Relaxed surfaces of BaPd4Sn12 (Im-3)

Miller indices refer to the conventional cell with roughly a = 9.6 Å. A slab's termination, or an adsorbate's site, needn't be the most stable one. Unless it was free, the lattice is the bulk crystal's, which may come from another functional.

A (111) slab (4 Ba, 16 Pd and 48 Sn atoms), relaxed in r2SCAN with the first 24 atoms held:
68
Lattice="13.4513 0 0 6.7256 11.6491 0 0 0 26.429" pbc="T T F"
Sn 2.334 0.094 11.972
Sn 12.203 1.974 11.972
Ba 13.451 7.766 12.019
Sn 5.64 9.581 11.972
Sn 7.974 1.909 12.065
Sn 4.392 3.789 12.065
Sn 7.811 5.951 12.065
Sn 11.118 5.165 13.038
Sn 16.871 7.046 13.038
Sn 12.365 11.088 13.038
Pd 6.726 3.883 13.391
Pd 13.451 3.883 13.391
Pd 10.088 9.708 13.391
Pd 16.814 9.708 13.391
Sn 10.032 0.72 13.745
Sn 2.334 2.601 13.745
Sn 7.811 8.328 13.745
Sn 5.64 1.815 14.718
Sn 9.059 3.977 14.718
Sn 5.478 5.857 14.718
Ba 0 0 14.764
Sn 14.699 5.792 14.811
Sn 11.118 7.672 14.811
Sn 14.537 9.834 14.811
Sn 12.928 2.399 8.686
Sn 18.361 9.997 8.686
Sn 9.065 10.902 8.686
Sn 8.552 0.964 8.831
Sn 3.285 3.761 8.831
Sn 8.341 6.924 8.831
Pd 13.451 7.766 8.9
Ba 6.726 3.883 9.226
Sn 12.316 5.389 9.193
Sn 16.077 7.972 9.193
Sn 11.96 9.938 9.193
Pd 11.017 0.738 9.705
Pd 1.856 1.739 9.705
Pd 7.303 9.172 9.705
Sn 4.499 1.264 10.329
Sn 10.108 3.264 10.329
Sn 5.571 7.121 10.329
Pd 16.771 5.78 10.621
Pd 10.071 5.885 10.621
Pd 13.512 11.634 10.621
Pd 0 0 10.682
Sn 14.481 4.213 10.899
Sn 9.859 8.651 10.899
Sn 16.013 10.435 10.899
Sn 12.496 3.225 15.776
Sn 17.862 9.209 15.776
Sn 9.996 10.864 15.776
Pd 3.401 1.907 16.176
Pd 10.1 1.992 16.176
Pd 6.676 7.751 16.176
Pd 13.451 7.766 16.205
Sn 7.865 0.534 16.431
Sn 3.256 4.571 16.431
Sn 9.056 6.544 16.431
Ba 6.726 3.883 17.472
Sn 14.72 2.734 17.737
Sn 13.284 5.456 17.68
Sn 15.535 8.777 17.68
Sn 11.534 9.065 17.68
Sn 8.459 9.183 17.737
Sn 17.175 11.381 17.737
Sn 5.17 0.495 17.761
Sn 10.438 4.229 17.761
Sn 4.57 6.925 17.761

A (111) slab (4 Ba, 16 Pd and 48 Sn atoms), relaxed in r2SCAN with the first 24 atoms held:
68
Lattice="13.4513 0 0 6.7256 11.6491 0 0 0 26.7829" pbc="T T F"
Sn 2.334 0.094 11.972
Sn 12.203 1.974 11.972
Ba 13.451 7.766 12.019
Sn 5.64 9.581 11.972
Sn 7.974 1.909 12.065
Sn 4.392 3.789 12.065
Sn 7.811 5.951 12.065
Sn 11.118 5.165 13.038
Sn 16.871 7.046 13.038
Sn 12.365 11.088 13.038
Pd 6.726 3.883 13.391
Pd 13.451 3.883 13.391
Pd 10.088 9.708 13.391
Pd 16.814 9.708 13.391
Sn 10.032 0.72 13.745
Sn 2.334 2.601 13.745
Sn 7.811 8.328 13.745
Sn 5.64 1.815 14.718
Sn 9.059 3.977 14.718
Sn 5.478 5.857 14.718
Ba 0 0 14.764
Sn 14.699 5.792 14.811
Sn 11.118 7.672 14.811
Sn 14.537 9.834 14.811
Sn 8.285 6.931 8.811
Sn 16.61 8.07 8.835
Sn 8.99 0.769 8.884
Sn 12.162 5.223 8.907
Sn 13.787 9.378 8.921
Sn 18.254 10.635 8.95
Sn 8.833 11.295 8.877
Sn 13.685 2.361 9.077
Sn 3.122 3.482 9.068
Ba 6.735 3.697 9.284
Pd 14.356 6.705 9.265
Pd 7.351 9.227 9.773
Sn 4.493 0.988 10.233
Sn 5.672 7.095 10.333
Sn 10.209 3.196 10.357
Pd 13.442 0.097 10.632
Pd 3.366 5.813 10.571
Pd 10.077 5.849 10.601
Pd 13.635 11.591 10.554
Sn 14.465 4.534 11.005
Sn 9.733 8.513 10.995
Sn 15.966 10.231 10.958
Sn 10.091 10.903 15.759
Sn 17.576 9.093 15.945
Sn 12.867 3.156 16.063
Pd 3.48 1.922 16.213
Pd 10.256 2.026 16.163
Pd 13.377 7.921 16.195
Pd 6.611 7.959 16.151
Sn 8.79 6.523 16.281
Sn 8.001 0.574 16.403
Sn 3.329 4.523 16.511
Pd 15.857 7.054 17.033
Pd 11.179 6.693 17.371
Ba 6.774 3.751 17.513
Sn 1.413 1.173 17.673
Sn 10.455 4.183 17.71
Sn 8.176 9.638 17.715
Sn 5.227 0.553 17.848
Sn 13.596 5.554 17.766
Sn 17.4 11.484 17.766
Sn 4.901 6.749 17.86
Sn 11.394 9.274 17.948
Sn 15.055 9.457 17.938

A (100) slab (3 Ba, 12 Pd and 36 Sn atoms), relaxed in r2SCAN with the first 17 atoms held:
51
Lattice="9.5115 0 0 0 9.5115 0 0 0 28.6119" pbc="T T F"
Sn 3.3 0 12.736
Sn 6.211 0 12.736
Sn 4.756 3.22 12.656
Sn 4.756 6.291 12.656
Pd 2.378 2.378 13.578
Pd 7.134 2.378 13.578
Pd 2.378 7.134 13.578
Pd 7.134 7.134 13.578
Sn 1.455 4.756 14.421
Sn 8.056 4.756 14.421
Sn 0 1.536 14.501
Sn 0 7.976 14.501
Sn 3.22 1.455 15.956
Sn 6.291 1.455 15.956
Ba 4.756 4.756 15.956
Sn 3.22 8.056 15.956
Sn 6.291 8.056 15.956
Sn 0 1.504 8.008
Sn 0 8.007 8.008
Sn 1.516 4.756 8.273
Sn 7.996 4.756 8.273
Pd 2.337 2.338 8.903
Pd 7.174 2.338 8.903
Pd 2.337 7.174 8.903
Pd 7.174 7.174 8.903
Sn 3.297 0 9.727
Sn 6.215 0 9.727
Sn 4.756 3.206 9.683
Sn 4.756 6.305 9.683
Sn 1.499 3.278 11.225
Sn 8.012 3.278 11.225
Sn 1.499 6.234 11.225
Sn 8.012 6.234 11.225
Ba 0 0 11.369
Sn 0 1.554 17.397
Sn 0 7.957 17.397
Sn 1.477 4.756 17.583
Sn 8.035 4.756 17.583
Pd 2.395 2.385 18.38
Pd 7.117 2.385 18.38
Pd 2.395 7.127 18.38
Pd 7.117 7.127 18.38
Sn 3.335 0 18.824
Sn 6.177 0 18.824
Sn 4.756 3.31 19.296
Sn 4.756 6.201 19.296
Ba 0 0 20.52
Sn 1.536 3.346 20.679
Sn 7.975 3.346 20.679
Sn 1.536 6.165 20.679
Sn 7.975 6.165 20.679

A (310) slab (4 Ba, 16 Pd and 48 Sn atoms), relaxed in r2SCAN with the first 23 atoms held:
68
Lattice="9.5115 0 0 -4.7557 15.039 0 0 0 27.9255" pbc="T T F"
Sn 0 14.43 11.828
Sn 1.455 4.465 11.901
Sn 8.056 4.465 11.901
Sn 4.756 9.386 11.923
Pd 2.378 0 12.919
Pd 7.134 0 12.919
Sn 4.756 5.653 13.916
Sn -1.455 10.574 13.937
Sn 1.455 10.574 13.937
Sn 0 0.609 14.01
Sn -1.536 7.059 14.3
Sn 1.536 7.059 14.3
Pd 2.378 4.512 14.423
Pd 7.134 4.512 14.423
Ba 4.756 12.031 14.423
Sn 3.22 1.964 14.546
Sn 6.291 1.964 14.546
Sn 4.756 8.415 14.836
Sn 0 3.37 14.93
Sn -1.455 13.488 14.909
Sn 1.455 13.488 14.909
Pd -2.378 9.023 15.927
Pd 2.378 9.023 15.927
Sn 0 2.297 8.097
Sn 3.353 7.828 8.209
Sn 6.159 7.828 8.209
Sn 3.243 3.9 8.383
Sn 6.268 3.9 8.383
Pd 2.455 1.363 8.47
Pd 7.056 1.363 8.47
Sn -3.246 13.899 8.482
Sn 3.246 13.899 8.482
Ba 0 8.989 8.623
Sn -3.289 10.88 8.899
Sn 3.289 10.88 8.899
Sn 4.756 0.211 9.013
Sn 0 5.05 9.056
Pd 2.345 5.981 9.828
Pd 7.166 5.981 9.828
Sn 1.487 1.573 10.938
Sn 8.025 1.573 10.938
Sn 4.756 6.608 10.877
Sn 0 11.647 11.121
Sn -3.268 13.094 11.336
Sn 3.268 13.094 11.336
Pd -2.389 10.518 11.403
Pd 2.389 10.518 11.403
Ba 4.756 2.994 11.589
Sn -1.546 7.94 11.564
Sn 1.546 7.94 11.564
Sn 0 9.913 16.68
Sn 3.298 4.559 16.932
Sn 6.214 4.559 16.932
Sn 4.756 14.686 16.906
Sn 3.18 0.959 17.314
Sn 6.332 0.959 17.314
Ba 0 6.061 17.365
Pd -2.425 13.477 17.389
Pd 2.425 13.477 17.389
Sn -3.272 10.975 17.536
Sn 3.272 10.975 17.536
Sn 0 2.405 17.696
Sn 3.351 7.456 17.785
Sn 6.161 7.456 17.785
Sn 0 12.589 17.854
Pd 2.292 2.994 18.756
Pd 7.219 2.994 18.756
Sn 4.756 2.827 19.46

A (110) slab (2 Ba, 8 Pd and 24 Sn atoms), relaxed in r2SCAN with the first 14 atoms held:
34
Lattice="8.2372 0 0 -2.7457 7.7661 0 0 0 28.1655" pbc="T T F"
Sn 3.765 1.282 11.482
Sn 5.538 3.789 11.482
Pd 1.373 1.942 12.511
Pd 4.119 5.825 12.511
Sn -1.727 7.046 12.454
Sn 1.727 4.604 12.567
Sn 5.445 0.094 13.54
Sn 7.218 2.601 13.54
Sn 0.046 5.792 14.626
Sn 2.792 2.068 14.788
Sn 4.473 4.444 14.788
Ba 0 0 15.874
Pd 4.119 0 15.874
Pd -1.373 3.883 15.874
Sn 1.74 0.492 8.177
Sn 5.608 5.961 8.177
Sn 5.837 1.697 8.27
Ba 2.743 3.885 9.146
Pd 4.137 0.012 9.173
Pd 6.859 3.862 9.173
Sn 0.01 1.807 10.226
Sn 3.791 7.155 10.226
Sn -0.106 5.9 10.3
Sn 1.018 3.3 16.929
Sn 2.719 5.707 16.929
Sn 5.458 1.965 17.265
Sn -1.764 5.19 18.173
Sn 0.01 7.699 18.173
Sn 3.561 3.307 19.087
Pd 1.296 1.907 19.179
Pd 4.125 5.909 19.179
Sn 7.174 0.752 19.302
Sn 0.008 4.001 20.1
Sn 1.722 6.425 20.1
